Relaxed structures from a DFT study of the aqueous equilibrium [Hf(C2H3O2)(OH)3(H2O)3] ⇌ [Hf(C2H3O2)(OH)4(H2O)]⁻ + H2O + H⁺; ligand, in any protonation state: acetate

They can include metastable forms and fragments. Learned potentials proposed many of the starting structures.

A dissolved species with 12 outer waters (2 C, 36 H, 1 Hf and 20 O atoms, singlet), relaxed in B3LYP-D4 in a continuum of water:
59
pbc="F F F"
Hf 0.711 0.82 -0.082
O -1.381 1.512 0.491
C -2.354 2.097 -0.1
C -3.727 1.928 0.496
O -2.196 2.803 -1.131
H -3.938 0.858 0.643
H -3.747 2.404 1.489
H -4.496 2.382 -0.141
O 1.132 2.311 1.289
O 0.103 -0.831 0.977
O 2.091 0.342 -1.593
O 0.35 2.55 -1.491
O -0.65 -0.211 -1.577
O 2.634 0.193 0.981
H 0.464 3.005 1.372
H -0.844 -1.068 1.005
H 3.016 0.44 -1.325
H 0.655 2.423 -2.419
H -0.631 2.77 -1.5
H -0.54 -1.199 -1.617
H -0.776 0.099 -2.518
H 2.676 0.412 1.939
H 2.954 -0.747 0.872
O 0.939 -3.326 0.783
H 0.667 -2.365 0.848
H 0.55 -3.71 1.592
O -1.998 0.607 3.116
H -1.745 0.962 2.236
H -1.17 0.205 3.457
O -1.014 0.568 -4.105
H -0.176 1.064 -4.22
H -1.729 1.244 -4.04
O -2.481 -1.867 1.776
H -2.489 -1.042 2.31
H -1.924 -2.481 2.3
O -0.194 -2.882 -1.796
H 0.097 -3.207 -0.918
H 0.649 -2.692 -2.274
O 0.422 -0.792 3.637
H 1.134 -0.159 3.853
H 0.401 -0.793 2.641
O 2.281 1.331 3.475
H 1.821 1.875 2.775
H 2.984 1.887 3.84
O 2.133 -1.999 -2.953
H 2.111 -1.125 -2.476
H 2.038 -1.777 -3.891
O -0.544 -3.399 3.261
H -0.772 -3.943 4.029
H -0.116 -2.594 3.625
O 3.468 -2.331 0.646
H 2.628 -2.842 0.759
H 4.048 -2.625 1.365
O -3.127 2.299 -3.67
H -2.905 2.543 -2.743
H -3.135 3.138 -4.155
O 1.508 1.676 -3.823
H 2.251 2.139 -4.235
H 1.883 1.121 -3.083

A dissolved species (2 C, 9 H, 1 Hf and 7 O atoms, charge -1, singlet), relaxed in B3LYP-D4 in a continuum of water:
19
pbc="F F F"
Hf -0.041 -1.224 -0.915
O -0.303 0.088 0.859
C -0.019 1.286 1.211
C -0.338 1.663 2.639
O 0.496 2.127 0.434
H -0.071 2.706 2.85
H 0.208 0.994 3.322
H -1.413 1.51 2.825
O 0.365 -1.975 -2.761
O -1.963 -0.605 -1.349
O -0.673 -2.961 -0.06
O 0.651 0.834 -1.836
O 1.903 -1.319 -0.226
H -0.036 -3.573 0.333
H 2.225 -0.831 0.542
H 0.78 -1.469 -3.472
H -2.428 0.094 -0.871
H 0.021 1.197 -2.478
H 0.634 1.46 -1.046

A dissolved species (2 C, 7 H, 1 Hf and 6 O atoms, charge -1, singlet), relaxed in B3LYP-D4 in a continuum of water:
16
pbc="F F F"
Hf 0.107 -0.458 1.3
O 0.947 0.745 -0.541
C 0.059 0.287 -1.329
C -0.011 0.734 -2.759
O -0.793 -0.536 -0.863
H 0.968 1.085 -3.111
H -0.388 -0.075 -3.4
H -0.723 1.574 -2.818
O 1.362 -1.928 0.632
O -1.15 1.146 1.501
O 1.392 0.193 2.731
O -1.13 -1.799 2.19
H 1.193 0.99 3.241
H 1.786 -2.086 -0.22
H -1.668 1.623 0.841
H -1.95 -1.497 2.604

A dissolved species (2 C, 9 H, 1 Hf and 7 O atoms, charge -1, singlet), relaxed in B3LYP-D4 in a continuum of water:
19
pbc="F F F"
Hf -0.007 -1.158 -0.977
O -0.257 0.051 0.889
C 0.015 1.227 1.313
C -0.328 1.525 2.754
O 0.55 2.111 0.597
H -0.16 2.581 2.998
H 0.299 0.894 3.405
H -1.377 1.254 2.951
O 0.384 -1.857 -2.854
O -1.86 -0.406 -1.457
O -0.756 -2.849 -0.118
O 0.813 0.929 -1.714
O 1.924 -1.397 -0.335
H -0.166 -3.506 0.275
H 2.471 -0.813 0.205
H -0.275 -1.835 -3.561
H -2.276 0.384 -1.09
H 0.249 1.346 -2.384
H 0.758 1.517 -0.896

A dissolved species (2 C, 7 H, 1 Hf and 6 O atoms, charge -1, singlet), relaxed in B3LYP-D4 in a continuum of water:
16
pbc="F F F"
Hf 0.098 -0.409 1.318
O 0.814 0.832 -0.531
C 0.046 0.22 -1.341
C -0.016 0.612 -2.788
O -0.694 -0.708 -0.885
H 0.929 1.068 -3.112
H -0.267 -0.253 -3.416
H -0.819 1.36 -2.903
O 1.597 -1.677 0.749
O -1.336 1.048 1.415
O 1.218 0.371 2.829
O -1.031 -1.869 2.153
H 0.875 1.113 3.345
H 2.128 -1.725 -0.055
H -1.605 1.715 0.771
H -1.936 -1.7 2.45

A dissolved species (2 C, 9 H, 1 Hf and 7 O atoms, charge -1, singlet), relaxed in B3LYP-D4 in a continuum of water:
19
pbc="F F F"
Hf 0.432 -0.049 1.445
O -0.638 -0.495 -0.466
C -0.73 -0.013 -1.648
C -1.678 -0.713 -2.592
O -0.071 0.985 -2.037
H -2.68 -0.765 -2.138
H -1.734 -0.202 -3.561
H -1.335 -1.749 -2.742
O 1.869 -1.321 0.713
O 1.442 1.54 0.022
O 1.584 0.696 2.958
O -0.977 1.426 1.668
O -0.554 -1.524 2.448
H 2.135 -1.453 -0.206
H 0.943 1.436 -0.848
H 2.369 1.334 -0.176
H 2.436 0.307 3.195
H -1.478 1.887 0.984
H -1.337 -1.329 2.981

A dissolved species (2 C, 7 H, 1 Hf and 6 O atoms, charge -1, singlet), relaxed in B3LYP-D4 in a continuum of water:
16
pbc="F F F"
Hf 1.119 -0.671 0.432
O -0.552 -0.204 -1.146
C -1.132 0.641 -0.391
C -2.335 1.403 -0.866
O -0.646 0.849 0.766
H -3.008 1.626 -0.028
H -2.863 0.852 -1.655
H -1.984 2.361 -1.285
O 2.064 -0.383 2.204
O 2.056 0.925 -0.44
O 2.176 -2.089 -0.57
O -0.224 -2.055 1.112
H 1.85 -0.93 2.972
H 1.735 1.606 -1.045
H 2.931 -1.831 -1.118
H -1.186 -2.1 1.058

A dissolved species (2 C, 9 H, 1 Hf and 7 O atoms, charge -1, singlet), relaxed in B3LYP-D4 in a continuum of water:
19
pbc="F F F"
Hf 0.522 -0.081 1.303
O -0.636 -0.486 -0.546
C -0.663 -0.088 -1.764
C -1.648 -0.779 -2.677
O 0.081 0.822 -2.206
H -2.658 -0.713 -2.245
H -1.642 -0.34 -3.683
H -1.39 -1.848 -2.739
O 1.852 -1.375 0.362
O 1.469 1.546 -0.105
O 1.835 0.703 2.648
O -0.955 1.32 1.677
O -0.308 -1.551 2.431
H 2.733 -1.47 0.75
H 1.265 2.459 0.153
H 1.007 1.395 -0.988
H 1.903 0.348 3.545
H -1.698 1.502 1.086
H -1.068 -1.365 3.001

A dissolved species (2 C, 7 H, 1 Hf and 6 O atoms, charge -1, singlet), relaxed in B3LYP-D4 in a continuum of water:
16
pbc="F F F"
Hf 0.983 0.456 0.841
O -1.272 0.091 0.282
C -0.978 -0.493 -0.809
C -2.052 -0.961 -1.747
O 0.252 -0.64 -1.102
H -2.272 -0.137 -2.447
H -1.711 -1.825 -2.332
H -2.973 -1.2 -1.199
O 2.989 0.255 0.597
O 0.707 1.519 2.549
O 0.835 -1.397 1.696
O 0.785 2.13 -0.315
H 0.361 2.28 -1.168
H 3.497 0.948 0.152
H 0.672 1.069 3.405
H 0.178 -2.096 1.598

A dissolved species with 12 outer waters (2 C, 33 H, 1 Hf and 19 O atoms, charge -1, singlet), relaxed in B3LYP-D4 in a continuum of water:
55
pbc="F F F"
Hf -0.075 -0.432 0.19
O -0.236 0.878 1.951
C 0.033 2.078 2.298
C -0.43 2.51 3.666
O 0.652 2.877 1.548
H -0.143 3.545 3.884
H -0.001 1.835 4.423
H -1.525 2.407 3.722
O 0.218 -1.192 -1.664
O -1.916 0.435 -0.286
O -0.888 -2.09 1.015
O 1.01 1.443 -0.643
O 1.831 -0.844 1.011
H -0.443 -2.966 0.994
H 2.298 -0.114 1.44
H 0.594 -0.719 -2.437
H -2.487 0.699 0.464
H 0.638 1.866 -1.463
H 0.965 2.121 0.09
O 1.459 -3.555 -1.678
H 1.294 -4.026 -2.508
H 0.937 -2.703 -1.733
O 3.422 0.553 -1.934
H 2.707 0.915 -1.371
H 3.56 -0.358 -1.581
O 2.308 -3.05 2.475
H 2.15 -2.209 1.959
H 3.25 -3.241 2.359
O 0.605 -4.48 0.818
H 0.918 -4.253 -0.087
H 1.281 -4.086 1.417
O -3.562 -2.072 1.419
H -3.832 -1.956 0.483
H -2.572 -2.14 1.343
O -2.55 1.907 -2.401
H -2.337 1.345 -1.598
H -2.95 1.296 -3.038
O 3.598 -1.952 -0.732
H 2.983 -1.571 -0.051
H 3.031 -2.602 -1.197
O -3.657 0.64 1.983
H -3.697 -0.342 1.863
H -4.555 0.948 1.787
O 0.012 2.436 -2.946
H 0.15 3.368 -3.172
H -0.971 2.312 -2.836
O 1.12 5.502 2.193
H 1.495 5.882 1.385
H 0.95 4.555 1.969
O 1.411 0.186 -3.845
H 2.22 0.295 -3.294
H 0.912 1.015 -3.683
O -3.697 -1.363 -1.337
H -3.029 -0.7 -1.018
H -4.459 -0.833 -1.614

A dissolved species with 12 outer waters (2 C, 33 H, 1 Hf and 19 O atoms, charge -1, singlet), relaxed in B3LYP-D4 in a continuum of water:
55
pbc="F F F"
Hf -0.482 -0.074 -0.69
O -1.249 1.124 1.025
C -1.155 2.339 1.426
C -1.597 2.621 2.839
O -0.709 3.258 0.696
H -1.609 3.697 3.051
H -0.899 2.12 3.528
H -2.593 2.188 3.011
O 0.264 -0.709 -2.487
O -2.464 -0.159 -1.284
O -0.636 -1.842 0.334
O -0.333 2.026 -1.631
O 1.384 0.359 0.136
H 0.041 -2.083 1
H 1.48 0.442 1.107
H 1.106 -0.326 -2.829
H -3.17 -0.13 -0.619
H -1.091 2.137 -2.261
H -0.468 2.665 -0.878
O -2.533 1.737 -3.23
H -2.689 1.062 -2.519
H -2.097 1.199 -3.929
O 1.545 0.176 2.975
H 2.403 0.378 3.376
H 1.563 -0.799 2.811
O -2.995 -2.763 1.169
H -2.837 -3.234 2.001
H -2.089 -2.466 0.863
O 0.872 -3.295 -1.757
H 0.3 -3.202 -0.971
H 0.7 -2.431 -2.205
O -1.157 -0.172 -4.754
H -0.643 -0.409 -3.936
H -0.488 0.124 -5.389
O 2.636 0.381 -3.448
H 2.449 0.995 -4.173
H 2.884 0.957 -2.68
O 1.479 -2.423 2.128
H 2.112 -2.405 1.373
H 1.617 -3.276 2.6
O 3.142 1.83 -1.191
H 4.016 1.634 -0.821
H 2.496 1.301 -0.635
O -3.809 -0.116 1.489
H -3.592 -1.076 1.442
H -2.934 0.321 1.464
O -0.555 5.881 1.5
H -0.62 4.937 1.217
H -0.475 6.379 0.674
O 2.894 -1.932 -0.215
H 2.33 -2.477 -0.805
H 2.404 -1.073 -0.157
O 1.778 -4.793 3.535
H 1.365 -5.545 3.081
H 2.706 -5.058 3.644

A dissolved species with 12 outer waters (2 C, 31 H, 1 Hf and 18 O atoms, charge -1, singlet), relaxed in B3LYP-D4 in a continuum of water:
52
pbc="F F F"
Hf 0.533 -0.067 -0.121
O 1.012 1.132 -2.063
C 0.056 0.613 -2.729
C -0.216 1.015 -4.143
O -0.672 -0.239 -2.128
H 0.692 1.398 -4.625
H -0.638 0.174 -4.709
H -0.966 1.823 -4.12
O 2.001 -1.298 -0.813
O -0.576 1.626 0.277
O 1.691 0.396 1.546
O -0.672 -1.515 0.55
H 1.411 1.187 2.03
H 2.887 -1.013 -1.122
H -0.889 2.264 -0.396
H -1.634 -1.39 0.705
O 4.564 -0.255 -1.459
H 4.267 0.499 -2.018
H 4.576 0.099 -0.539
O -4.075 1.966 -0.777
H -3.779 1.888 0.156
H -3.91 1.062 -1.138
O 4.379 0.558 1.188
H 3.396 0.525 1.332
H 4.629 1.476 1.368
O -3.369 -1.207 1.246
H -3.242 -0.281 1.56
H -3.175 -1.789 2.018
O -2.816 1.451 1.681
H -1.917 1.528 1.237
H -2.767 1.967 2.499
O 0.062 -3.155 2.522
H 0.69 -2.596 3.035
H -0.199 -2.562 1.764
O -1.829 3.291 -1.657
H -1.918 4.225 -1.419
H -2.691 2.878 -1.393
O -2.59 -2.903 3.322
H -1.623 -3.019 3.15
H -2.641 -2.484 4.194
O 3.486 1.777 -3.065
H 2.56 1.639 -2.757
H 3.709 2.68 -2.791
O -3.424 -0.625 -1.564
H -2.485 -0.517 -1.822
H -3.393 -0.979 -0.652
O 1.961 -1.418 3.573
H 1.738 -0.93 4.379
H 1.876 -0.751 2.84
O 2.235 -3.683 0.55
H 2.153 -2.825 0.062
H 1.543 -3.635 1.236

A dissolved species with 12 outer waters (2 C, 31 H, 1 Hf and 18 O atoms, charge -1, singlet), relaxed in B3LYP-D4 in a continuum of water:
52
pbc="F F F"
Hf 0.531 -1.419 0.199
O 1.446 -0.239 -1.549
C 0.848 -0.934 -2.44
C 1.033 -0.64 -3.893
O 0.117 -1.891 -2.035
H 1.968 -1.128 -4.218
H 0.202 -1.045 -4.484
H 1.142 0.441 -4.055
O 1.986 -2.882 0.016
O -0.913 0.09 0.056
O 1.551 -0.524 1.712
O -0.866 -2.635 1.025
H 1.156 0.221 2.221
H 2.493 -3.081 0.819
H -1.754 -0.128 0.503
H -1.77 -2.279 1.117
O -3.352 -1.059 1.071
H -3.713 -0.717 1.902
H -3.82 -0.555 0.354
O 2.511 -2.675 3.204
H 1.71 -3.245 3.199
H 2.212 -1.86 2.737
O 3.82 0.826 1.039
H 4.131 1.243 1.856
H 3.032 0.286 1.31
O -4.419 0.416 -0.976
H -3.616 0.51 -1.541
H -4.519 1.319 -0.593
O 0.132 -4.191 3.003
H -0.437 -4.11 3.783
H -0.304 -3.632 2.306
O 2.368 2.289 -0.839
H 2.952 1.909 -0.141
H 2.056 1.486 -1.308
O -4.417 3.047 -0.038
H -3.544 3.306 -0.422
H -4.298 3.115 0.922
O 3.683 -2.76 -2.094
H 3.063 -2.797 -1.318
H 3.736 -1.818 -2.311
O 0.515 1.738 2.997
H 1.241 2.251 3.383
H 0.314 2.184 2.138
O -1.988 3.575 -1.226
H -1.775 4.452 -1.579
H -1.242 3.337 -0.613
O -0.085 2.588 0.439
H -0.42 1.654 0.298
H 0.8 2.584 -0.001
O -1.985 0.917 -2.296
H -1.996 1.885 -2.15
H -1.52 0.575 -1.488
